Relaxed structures from a DFT study of GaEt3 adsorbed on bare α-Al2O3(0001)

They can include metastable forms and reference structures, such as a clean host or a free molecule. Learned potentials proposed many of the starting structures, and made any amorphous part.

A slab (Al56C6GaH15O84), relaxed in r2SCAN+rVV10 with the first 35 atoms held:
162
Lattice="12.5758 0 0 -6.2879 10.891 0 0 0 28" pbc="T T F"
Al 0.001 0 5
Al 8.085 1.556 5
Al 3.594 3.112 5
Al -0.897 4.668 5
Al 7.187 6.224 5
Al 2.696 7.78 5
Al -1.796 9.335 5
O 11.002 0.59 5.137
O 1.299 1.069 5.137
O 3.871 1.453 5.137
O 6.511 2.146 5.137
O 9.383 2.625 5.137
O -0.621 3.009 5.137
O 2.019 3.702 5.137
O 4.892 4.181 5.137
O 7.464 4.565 5.137
O -2.472 5.258 5.137
O 0.401 5.737 5.137
O 2.972 6.121 5.137
O 5.612 6.814 5.137
O -4.091 7.293 5.137
O -1.519 7.677 5.137
O 1.121 8.369 5.137
O 3.994 8.848 5.137
O 6.565 9.233 5.137
O -3.37 9.925 5.137
O -0.498 10.404 5.137
O 2.074 10.789 5.137
Al 5.391 1.038 6.002
Al 0.899 2.594 6.002
Al 8.984 4.149 6.002
Al 4.492 5.705 6.002
Al 0.001 7.261 6.002
Al -4.49 8.817 6.002
Al 3.594 10.373 6.002
Al 2.696 0.521 6.281
Al 10.781 2.076 6.281
Al 6.289 3.631 6.286
Al 1.796 5.186 6.285
Al -2.695 6.742 6.284
Al 5.391 8.297 6.282
Al 0.901 9.854 6.283
O 4.281 0.064 7.286
O 6.791 0.557 7.284
O 9.593 0.934 7.278
O -0.22 1.619 7.268
O 2.302 2.12 7.275
O 5.101 2.489 7.289
O 7.871 3.175 7.278
O 10.379 3.678 7.273
O 0.614 4.05 7.283
O 3.378 4.733 7.282
O 5.894 5.227 7.286
O 8.694 5.602 7.28
O -1.113 6.289 7.284
O 1.405 6.786 7.285
O 4.206 7.156 7.287
O 6.972 7.838 7.281
O -3.086 8.338 7.286
O -0.282 8.714 7.286
O 2.481 9.394 7.283
O 4.992 9.893 7.273
O -4.773 10.262 7.275
Al 8.087 1.56 8.17
Al 3.586 3.119 8.173
Al -0.903 4.667 8.178
Al 7.191 6.222 8.179
Al 2.699 7.777 8.182
Al -1.788 9.334 8.171
Al 6.285 10.889 8.152
Al 5.4 1.04 8.6
Al 0.882 2.612 8.604
Al 8.988 4.15 8.579
Al 4.494 5.701 8.584
Al 0.004 7.255 8.585
Al -4.494 8.807 8.589
Al 3.596 10.372 8.577
O 1.108 0.965 9.411
O -0.638 3.234 9.438
O 8.38 0.101 9.47
O 11.174 0.475 9.467
O 3.86 1.649 9.48
O 6.699 2.038 9.461
O 9.205 2.539 9.484
O 2.21 3.561 9.49
O 4.703 4.082 9.482
O 7.481 4.766 9.487
O -2.309 5.15 9.484
O 0.22 5.647 9.479
O 2.991 6.314 9.496
O 5.789 6.698 9.486
O 8.302 7.195 9.476
O -1.501 7.89 9.489
O 1.292 8.253 9.49
O 3.814 8.757 9.484
O 6.574 9.443 9.46
O -3.169 9.824 9.463
O -0.695 10.317 9.507
Al 2.65 0.521 10.296
Al 10.82 2.084 10.482
Al 6.28 3.617 10.463
Al 1.786 5.146 10.502
Al -2.694 6.746 10.479
Al 5.408 8.307 10.475
Al 0.908 9.858 10.476
Al 0.008 0.035 10.726
Al 8.106 1.557 10.738
Al 3.564 3.078 10.772
Al -0.877 4.651 10.759
Al 7.19 6.227 10.764
Al 2.703 7.769 10.766
Al -1.789 9.348 10.764
O -4.711 10.47 11.512
O 6.994 0.442 11.596
O 9.622 1.141 11.614
O -0.349 1.55 11.565
O 5.104 2.665 11.587
O 7.679 3.067 11.634
O -2.011 3.56 11.631
O 0.632 4.207 11.581
O 3.196 4.6 11.649
O 6.067 5.105 11.62
O 8.707 5.814 11.632
O -1.295 6.192 11.618
O 1.584 6.661 11.633
O 4.229 7.362 11.624
O 6.799 7.756 11.632
O -2.923 8.255 11.62
O -0.277 8.928 11.644
O 2.312 9.303 11.623
O 5.206 9.797 11.626
O 4.121 0.011 11.745
O 2.418 1.932 11.71
Al 8.984 4.147 11.707
Al 4.486 5.694 11.713
Al 0.008 7.258 11.727
Al 3.618 10.373 11.724
Al -4.497 8.82 11.912
Al 5.489 1.071 12.014
Al 0.809 2.633 12.29
Ga 2.912 0.718 13.204
H 6.339 1.917 13.678
H -3.833 9.166 13.794
H -5.357 10.129 13.946
H 5.875 0.205 14.049
H 4.166 2.777 14.17
C -4.287 10.111 14.182
C 5.709 1.265 14.314
C 0.839 2.666 14.273
C 4.235 1.706 14.355
H 0.727 4.837 14.375
H 2.354 4.228 14.523
H -0.213 2.511 14.555
H 1.362 1.868 14.818
C 1.318 4.026 14.807
H 6.215 1.365 15.277
H 3.847 1.529 15.361
C -4.074 10.056 15.693
H 1.251 4.106 15.897
H -3.014 9.996 15.946
H -4.572 9.197 16.149
H 1.813 0.064 16.166

A slab (Al56C6GaH15O84), relaxed in r2SCAN+rVV10 with the first 35 atoms held:
162
Lattice="12.5758 0 0 -6.2879 10.891 0 0 0 28" pbc="T T F"
Al 0.001 0 5
Al 8.085 1.556 5
Al 3.594 3.112 5
Al -0.897 4.668 5
Al 7.187 6.224 5
Al 2.696 7.78 5
Al -1.796 9.335 5
O 11.002 0.59 5.137
O 1.299 1.069 5.137
O 3.871 1.453 5.137
O 6.511 2.146 5.137
O 9.383 2.625 5.137
O -0.621 3.009 5.137
O 2.019 3.702 5.137
O 4.892 4.181 5.137
O 7.464 4.565 5.137
O -2.472 5.258 5.137
O 0.401 5.737 5.137
O 2.972 6.121 5.137
O 5.612 6.814 5.137
O -4.091 7.293 5.137
O -1.519 7.677 5.137
O 1.121 8.369 5.137
O 3.994 8.848 5.137
O 6.565 9.233 5.137
O -3.37 9.925 5.137
O -0.498 10.404 5.137
O 2.074 10.789 5.137
Al 5.391 1.038 6.002
Al 0.899 2.594 6.002
Al 8.984 4.149 6.002
Al 4.492 5.705 6.002
Al 0.001 7.261 6.002
Al -4.49 8.817 6.002
Al 3.594 10.373 6.002
Al 2.697 0.52 6.282
Al 10.78 2.074 6.285
Al 6.288 3.63 6.284
Al 1.797 5.187 6.284
Al -2.693 6.742 6.283
Al 5.391 8.299 6.284
Al 0.899 9.855 6.283
O 4.274 0.062 7.276
O 6.79 0.563 7.276
O 9.592 0.935 7.286
O -0.213 1.621 7.278
O 2.296 2.121 7.276
O 5.106 2.493 7.283
O 7.869 3.177 7.282
O 10.386 3.673 7.285
O 0.61 4.046 7.282
O 3.378 4.729 7.284
O 5.896 5.229 7.285
O 8.696 5.601 7.286
O -1.113 6.282 7.281
O 1.405 6.782 7.285
O 4.207 7.155 7.283
O 6.972 7.839 7.283
O -3.091 8.339 7.277
O -0.283 8.708 7.275
O 2.482 9.399 7.283
O 4.995 9.894 7.281
O -4.78 10.271 7.279
Al -0.001 0.003 8.171
Al 8.077 1.557 8.169
Al 3.592 3.107 8.175
Al -0.894 4.668 8.18
Al 7.188 6.223 8.181
Al 2.702 7.78 8.175
Al -1.792 9.334 8.161
Al 5.381 1.042 8.608
Al 0.901 2.596 8.578
Al 8.984 4.148 8.581
Al 4.491 5.7 8.582
Al 0 7.257 8.587
Al -4.487 8.819 8.576
Al 3.595 10.376 8.599
O -0.675 10.299 9.443
O 8.348 0.105 9.472
O 11.188 0.483 9.46
O 1.118 0.986 9.486
O 3.86 1.675 9.45
O 6.696 2.017 9.49
O 9.196 2.534 9.481
O -0.604 3.212 9.487
O 2.183 3.592 9.486
O 4.71 4.09 9.481
O 7.481 4.761 9.495
O -2.299 5.143 9.487
O 0.216 5.642 9.479
O 2.99 6.329 9.491
O 5.781 6.695 9.489
O 8.3 7.202 9.482
O -1.511 7.885 9.463
O 1.309 8.259 9.47
O 3.804 8.753 9.48
O 6.585 9.438 9.473
O -3.197 9.815 9.469
Al 0.891 9.844 10.395
Al 2.72 0.528 10.475
Al 10.773 2.062 10.468
Al 6.279 3.602 10.49
Al 1.797 5.194 10.481
Al -2.683 6.753 10.474
Al 5.39 8.306 10.472
Al 0.007 0.002 10.744
Al 8.072 1.538 10.75
Al -1.788 9.365 10.729
Al 3.604 3.103 10.754
Al -0.897 4.672 10.766
Al 7.188 6.217 10.765
Al 2.697 7.806 10.766
O 9.596 1.111 11.584
O -0.406 1.516 11.634
O 2.481 2.005 11.635
O 5.114 2.67 11.599
O 7.685 3.052 11.644
O -2.019 3.552 11.622
O 0.622 4.259 11.63
O 3.195 4.636 11.62
O 6.069 5.106 11.632
O 8.714 5.81 11.624
O -1.289 6.202 11.632
O 1.574 6.694 11.627
O 4.211 7.378 11.639
O 6.791 7.747 11.622
O -2.899 8.243 11.612
O -0.258 8.925 11.566
O 5.18 9.781 11.596
O -4.759 10.482 11.617
O -2.167 10.881 11.585
O 6.921 0.415 11.693
Al 0.898 2.593 11.701
Al 8.977 4.143 11.705
Al 4.492 5.711 11.713
Al -4.484 8.82 11.711
O 2.298 9.353 11.651
Al 0 7.273 11.845
Al 3.64 10.377 11.961
Al 5.322 1.07 12.17
Ga 0.837 10.585 13.564
H 10.777 0.299 13.689
H -1.617 8.386 13.653
H 0.995 8.062 13.812
H 5.929 3.208 13.933
H 3.638 9.595 13.943
H 4.344 1.141 14.071
H 8.858 1.556 14.1
C 5.44 1.098 14.236
C 3.745 10.642 14.292
C 8.714 0.528 14.43
C 0.418 8.814 14.376
C -1.041 8.403 14.581
C 5.927 2.469 14.736
H -1.129 7.416 15.045
H 5.462 0.371 15.056
H 6.946 2.408 15.119
H -1.553 9.107 15.242
H 4.28 10.505 15.235
H 0.924 8.83 15.352
H 8.428 0.561 15.486
H 5.295 2.846 15.544

A slab (Al56C6GaH15O84), relaxed in r2SCAN+rVV10 with the first 35 atoms held:
162
Lattice="12.5758 0 0 -6.2879 10.891 0 0 0 28" pbc="T T F"
Al 0.001 0 5
Al 8.085 1.556 5
Al 3.594 3.112 5
Al -0.897 4.668 5
Al 7.187 6.224 5
Al 2.696 7.78 5
Al -1.796 9.335 5
O 11.002 0.59 5.137
O 1.299 1.069 5.137
O 3.871 1.453 5.137
O 6.511 2.146 5.137
O 9.383 2.625 5.137
O -0.621 3.009 5.137
O 2.019 3.702 5.137
O 4.892 4.181 5.137
O 7.464 4.565 5.137
O -2.472 5.258 5.137
O 0.401 5.737 5.137
O 2.972 6.121 5.137
O 5.612 6.814 5.137
O -4.091 7.293 5.137
O -1.519 7.677 5.137
O 1.121 8.369 5.137
O 3.994 8.848 5.137
O 6.565 9.233 5.137
O -3.37 9.925 5.137
O -0.498 10.404 5.137
O 2.074 10.789 5.137
Al 5.391 1.038 6.002
Al 0.899 2.594 6.002
Al 8.984 4.149 6.002
Al 4.492 5.705 6.002
Al 0.001 7.261 6.002
Al -4.49 8.817 6.002
Al 3.594 10.373 6.002
Al 2.7 0.525 6.285
Al 10.777 2.078 6.285
Al 6.287 3.627 6.284
Al 1.799 5.186 6.288
Al -2.69 6.738 6.282
Al 5.383 8.298 6.28
Al 0.902 9.854 6.285
O 4.266 0.049 7.296
O 6.787 0.558 7.281
O 9.601 0.93 7.279
O -0.214 1.633 7.276
O 2.3 2.116 7.285
O 5.099 2.478 7.277
O 7.873 3.174 7.282
O 10.385 3.678 7.284
O 0.61 4.049 7.291
O 3.374 4.725 7.282
O 5.884 5.221 7.267
O 8.694 5.623 7.291
O -1.111 6.289 7.279
O 1.399 6.785 7.277
O 4.208 7.154 7.272
O 6.982 7.839 7.275
O -3.087 8.345 7.288
O -0.284 8.713 7.281
O 2.485 9.397 7.275
O 5.019 9.893 7.294
O -4.787 10.269 7.287
Al -0.003 0.043 8.176
Al 8.087 1.551 8.178
Al 3.599 3.11 8.186
Al -0.9 4.677 8.187
Al 7.154 6.203 8.151
Al 2.699 7.774 8.168
Al -1.772 9.325 8.197
Al -4.486 8.819 8.494
Al 5.386 1.037 8.589
Al 0.903 2.611 8.593
Al 8.993 4.146 8.607
Al 4.477 5.696 8.616
Al 0.012 7.255 8.587
Al 3.596 10.372 8.602
O 7.465 4.791 9.435
O 5.806 6.711 9.445
O 3.81 8.735 9.442
O 8.367 0.107 9.464
O 11.207 0.468 9.465
O 1.109 0.982 9.474
O 3.881 1.654 9.493
O 6.681 2.031 9.483
O 9.208 2.513 9.474
O -0.611 3.213 9.501
O 2.194 3.593 9.494
O 4.709 4.063 9.455
O -2.283 5.156 9.468
O 0.221 5.648 9.498
O 2.964 6.335 9.456
O -1.494 7.881 9.481
O 1.293 8.258 9.481
O -3.253 9.78 9.527
O -0.696 10.306 9.489
O 8.284 7.298 9.567
O 6.657 9.361 9.559
Al 5.333 8.268 10.443
Al 2.692 0.544 10.519
Al 10.768 2.069 10.497
Al 6.287 3.635 10.47
Al 1.827 5.194 10.5
Al -2.672 6.73 10.507
Al 0.921 9.853 10.479
Al 7.167 6.175 10.724
Al 2.71 7.766 10.747
Al -0.005 0.01 10.779
Al 8.106 1.551 10.76
Al 3.611 3.152 10.777
Al -0.906 4.658 10.773
Al -1.783 9.327 10.806
Al -4.492 8.809 11.125
O 8.704 5.775 11.55
O 6.979 0.446 11.625
O 9.617 1.1 11.635
O 2.482 2.027 11.64
O 5.125 2.706 11.64
O 7.703 3.083 11.606
O -2.046 3.563 11.646
O 0.624 4.261 11.641
O 3.235 4.677 11.626
O 6.043 5.116 11.579
O 1.589 6.677 11.64
O 4.23 7.33 11.589
O -2.938 8.219 11.596
O -0.257 8.917 11.639
O 2.319 9.302 11.603
O 5.151 9.763 11.555
O -4.766 10.452 11.591
O -2.185 10.868 11.628
Al 5.403 1.044 11.73
O -0.401 1.527 11.65
O -1.294 6.182 11.653
Al 0.008 7.254 11.738
O 6.784 7.717 11.69
Al 0.901 2.602 11.761
Al 8.967 4.157 11.975
Al 3.61 10.343 11.971
Al 4.517 5.709 12.155
H 7.406 4.569 13.509
Ga 6.314 7.393 13.628
H 3.64 8.961 13.588
H -3.796 6.994 13.723
H 2.589 6.264 13.949
H 6.368 9.828 13.938
H 4.703 4.698 14.013
H 4.208 10.673 13.968
H 9.14 4.685 14.088
C 4.72 5.793 14.204
C 8.085 5.01 14.251
C 7.982 6.541 14.315
C 4.237 9.599 14.256
C 5.687 9.111 14.404
C 3.349 6.24 14.735
H 5.449 5.811 15.018
H 7.819 4.52 15.191
H 3.41 7.241 15.16
H 3.681 9.588 15.196
H 8.128 6.869 15.349
H 2.986 5.572 15.521
H 5.949 9.087 15.466

A slab (Al56C6GaH15O84), relaxed in r2SCAN+rVV10 with the first 35 atoms held:
162
Lattice="12.5758 0 0 -6.2879 10.891 0 0 0 28" pbc="T T F"
Al 0.001 0 5
Al 8.085 1.556 5
Al 3.594 3.112 5
Al -0.897 4.668 5
Al 7.187 6.224 5
Al 2.696 7.78 5
Al -1.796 9.335 5
O 11.002 0.59 5.137
O 1.299 1.069 5.137
O 3.871 1.453 5.137
O 6.511 2.146 5.137
O 9.383 2.625 5.137
O -0.621 3.009 5.137
O 2.019 3.702 5.137
O 4.892 4.181 5.137
O 7.464 4.565 5.137
O -2.472 5.258 5.137
O 0.401 5.737 5.137
O 2.972 6.121 5.137
O 5.612 6.814 5.137
O -4.091 7.293 5.137
O -1.519 7.677 5.137
O 1.121 8.369 5.137
O 3.994 8.848 5.137
O 6.565 9.233 5.137
O -3.37 9.925 5.137
O -0.498 10.404 5.137
O 2.074 10.789 5.137
Al 5.391 1.038 6.002
Al 0.899 2.594 6.002
Al 8.984 4.149 6.002
Al 4.492 5.705 6.002
Al 0.001 7.261 6.002
Al -4.49 8.817 6.002
Al 3.594 10.373 6.002
Al 2.687 0.522 6.28
Al 10.784 2.075 6.286
Al 6.293 3.636 6.283
Al 1.795 5.188 6.286
Al -2.696 6.737 6.284
Al 5.391 8.298 6.286
Al 0.904 9.849 6.283
O 4.286 0.054 7.286
O 6.791 0.562 7.29
O 9.599 0.932 7.277
O -0.209 1.617 7.272
O 2.321 2.117 7.288
O 5.092 2.487 7.285
O 7.855 3.156 7.298
O 10.375 3.675 7.274
O 0.62 4.049 7.283
O 3.375 4.74 7.278
O 5.893 5.226 7.277
O 8.69 5.592 7.276
O -1.113 6.296 7.283
O 1.401 6.798 7.283
O 4.204 7.159 7.284
O 6.971 7.838 7.279
O -3.094 8.331 7.277
O -0.29 8.737 7.305
O 2.48 9.398 7.281
O 4.995 9.895 7.275
O -4.77 10.264 7.274
Al 8.114 1.539 8.195
Al 3.587 3.149 8.188
Al -0.902 4.669 8.178
Al 7.188 6.219 8.176
Al 2.699 7.785 8.184
Al -1.827 9.31 8.176
Al -6.283 10.888 8.167
Al 5.385 1.042 8.48
Al 0.89 2.602 8.619
Al 8.983 4.146 8.594
Al 4.493 5.715 8.592
Al 0.011 7.266 8.597
Al -4.504 8.805 8.603
Al 3.612 10.37 8.591
O 1.131 0.961 9.431
O -0.638 3.233 9.433
O 8.394 0.104 9.474
O 11.188 0.479 9.472
O 3.92 1.605 9.533
O 6.608 1.988 9.533
O 9.184 2.521 9.484
O 2.229 3.551 9.493
O 4.699 4.095 9.466
O 7.468 4.766 9.481
O -2.305 5.154 9.479
O 0.223 5.65 9.471
O 2.981 6.324 9.489
O 5.793 6.703 9.475
O 8.309 7.183 9.464
O -1.499 7.918 9.483
O 1.299 8.272 9.495
O 3.819 8.753 9.485
O 6.569 9.447 9.456
O -3.169 9.814 9.458
O -0.693 10.427 9.601
Al 2.641 0.495 10.385
Al 10.841 2.081 10.492
Al 6.274 3.658 10.504
Al 1.787 5.157 10.501
Al -2.698 6.744 10.481
Al 5.417 8.309 10.474
Al 0.95 9.85 10.538
Al 0.021 0.033 10.752
Al 8.142 1.553 10.804
Al 3.559 3.108 10.811
Al -0.867 4.649 10.757
Al 7.195 6.236 10.755
Al 2.712 7.766 10.766
Al -1.81 9.321 10.798
Al 5.466 1.04 11.056
O 5.115 2.662 11.549
O 6.992 0.447 11.598
O 9.655 1.137 11.643
O -0.331 1.561 11.567
O 7.7 3.092 11.614
O -2.007 3.563 11.626
O 0.646 4.199 11.558
O 6.071 5.129 11.634
O 8.709 5.817 11.635
O -1.292 6.192 11.612
O 1.586 6.666 11.636
O 4.235 7.367 11.629
O 6.803 7.756 11.607
O -2.942 8.242 11.631
O -0.276 8.908 11.638
O 2.337 9.293 11.649
O 5.212 9.792 11.641
O -4.727 10.448 11.554
O 4.113 0.037 11.658
O 2.446 1.953 11.743
O 3.2 4.634 11.657
Al 8.998 4.159 11.774
Al 4.495 5.709 11.789
Al 0.011 7.247 11.798
Al 3.633 10.369 11.798
Al -4.509 8.814 12.003
Al 0.828 2.636 12.328
Ga 3.3 0.901 13.263
H 6.456 1.696 13.716
H 7.026 9.391 13.681
H -3.958 8.443 13.856
H 4.407 3.098 13.953
H -0.849 4.299 14.217
C 0.733 2.785 14.294
H 0.768 4.966 14.341
C -4.627 9.232 14.265
C 4.417 2.092 14.376
C -3.875 10.525 14.541
C 5.853 1.627 14.62
H 0.102 1.983 14.699
C 0.129 4.147 14.684
H 1.698 2.683 14.804
H 5.896 0.588 14.961
H 1.754 0.3 15.106
H -4.998 8.734 15.165
H -3.043 10.304 15.22
H 3.879 2.138 15.331
H 6.341 2.235 15.39
H -0.001 4.259 15.765

A slab (Al56C6GaH15O84), relaxed in r2SCAN+rVV10 with the first 35 atoms held:
162
Lattice="12.5758 0 0 -6.2879 10.891 0 0 0 28" pbc="T T F"
Al 0.001 0 5
Al 8.085 1.556 5
Al 3.594 3.112 5
Al -0.897 4.668 5
Al 7.187 6.224 5
Al 2.696 7.78 5
Al -1.796 9.335 5
O 11.002 0.59 5.137
O 1.299 1.069 5.137
O 3.871 1.453 5.137
O 6.511 2.146 5.137
O 9.383 2.625 5.137
O -0.621 3.009 5.137
O 2.019 3.702 5.137
O 4.892 4.181 5.137
O 7.464 4.565 5.137
O -2.472 5.258 5.137
O 0.401 5.737 5.137
O 2.972 6.121 5.137
O 5.612 6.814 5.137
O -4.091 7.293 5.137
O -1.519 7.677 5.137
O 1.121 8.369 5.137
O 3.994 8.848 5.137
O 6.565 9.233 5.137
O -3.37 9.925 5.137
O -0.498 10.404 5.137
O 2.074 10.789 5.137
Al 5.391 1.038 6.002
Al 0.899 2.594 6.002
Al 8.984 4.149 6.002
Al 4.492 5.705 6.002
Al 0.001 7.261 6.002
Al -4.49 8.817 6.002
Al 3.594 10.373 6.002
Al 2.695 0.522 6.28
Al 10.781 2.076 6.285
Al 6.289 3.629 6.285
Al 1.796 5.187 6.284
Al -2.694 6.74 6.281
Al 5.39 8.297 6.282
Al 0.901 9.856 6.283
O 4.278 0.064 7.282
O 6.793 0.557 7.283
O 9.595 0.934 7.285
O -0.217 1.617 7.279
O 2.3 2.119 7.278
O 5.101 2.489 7.287
O 7.872 3.175 7.277
O 10.38 3.677 7.272
O 0.616 4.049 7.283
O 3.375 4.735 7.281
O 5.892 5.228 7.28
O 8.694 5.601 7.278
O -1.113 6.287 7.28
O 1.406 6.788 7.284
O 4.204 7.159 7.286
O 6.97 7.839 7.283
O -3.087 8.335 7.277
O -0.281 8.712 7.28
O 2.482 9.398 7.286
O 4.995 9.893 7.282
O -4.777 10.263 7.278
Al 8.085 1.563 8.179
Al 3.587 3.12 8.174
Al -0.901 4.667 8.175
Al 7.188 6.215 8.173
Al 2.697 7.782 8.183
Al -1.786 9.331 8.153
Al 6.286 10.889 8.165
Al 5.404 1.041 8.605
Al 0.885 2.612 8.612
Al 8.988 4.146 8.581
Al 4.489 5.704 8.58
Al 0.008 7.257 8.585
Al -4.497 8.796 8.579
Al 3.594 10.381 8.583
O 1.126 0.964 9.441
O -0.638 3.233 9.438
O -3.18 9.803 9.441
O 8.376 0.105 9.485
O 11.184 0.474 9.482
O 3.849 1.659 9.468
O 6.703 2.039 9.455
O 9.205 2.54 9.489
O 2.21 3.559 9.499
O 4.699 4.09 9.472
O 7.477 4.766 9.479
O -2.308 5.149 9.481
O 0.22 5.649 9.471
O 2.989 6.324 9.494
O 5.784 6.7 9.477
O 8.302 7.189 9.471
O -1.505 7.884 9.477
O 1.293 8.261 9.491
O 3.817 8.768 9.49
O 6.595 9.451 9.489
O -0.694 10.304 9.484
Al 2.686 0.493 10.263
Al 10.821 2.088 10.491
Al 6.276 3.611 10.462
Al 1.786 5.157 10.496
Al -2.694 6.74 10.47
Al 5.404 8.31 10.472
Al 0.895 9.874 10.494
Al 7.187 6.215 10.749
Al -1.782 9.329 10.727
Al 0.028 0.048 10.758
Al 8.086 1.557 10.759
Al 3.567 3.094 10.776
Al -0.875 4.655 10.752
Al 2.694 7.782 10.767
O 4.099 0.02 11.604
O 6.949 0.459 11.619
O 9.619 1.145 11.621
O -0.332 1.567 11.58
O 5.108 2.669 11.556
O 7.679 3.077 11.633
O -2.006 3.567 11.635
O 0.636 4.219 11.563
O 3.197 4.621 11.643
O 6.064 5.108 11.614
O 8.706 5.815 11.628
O -1.298 6.195 11.613
O 1.581 6.671 11.635
O 4.224 7.376 11.623
O 6.785 7.74 11.61
O -2.922 8.259 11.61
O -0.289 8.926 11.642
O 2.307 9.316 11.628
O 5.218 9.804 11.644
O -4.678 10.484 11.595
Al 8.987 4.148 11.716
Al 4.489 5.708 11.701
Al 3.622 10.377 11.72
O 2.447 1.988 11.824
Al 0.004 7.259 11.753
Al -4.507 8.792 11.888
Al 5.448 1.093 12.12
Al 0.785 2.679 12.345
Ga 3.022 0.666 13.078
H 6.985 9.292 13.667
H -3.904 8.575 13.884
H 6.056 1.433 13.996
C 4.956 1.293 14.132
H 4.417 3.398 14.096
H -0.698 4.613 14.127
C 0.608 2.868 14.308
H 0.994 5.016 14.339
C -4.683 9.252 14.288
C -4.143 10.648 14.587
H -0.181 2.187 14.657
C 0.214 4.316 14.653
H 4.942 0.442 14.817
C 4.477 2.581 14.818
H 1.326 0.395 14.919
H 1.493 2.607 14.896
H -5.014 8.725 15.186
H 3.482 2.456 15.25
H -3.42 10.604 15.404
H 5.141 2.887 15.629
H 0.043 4.464 15.725
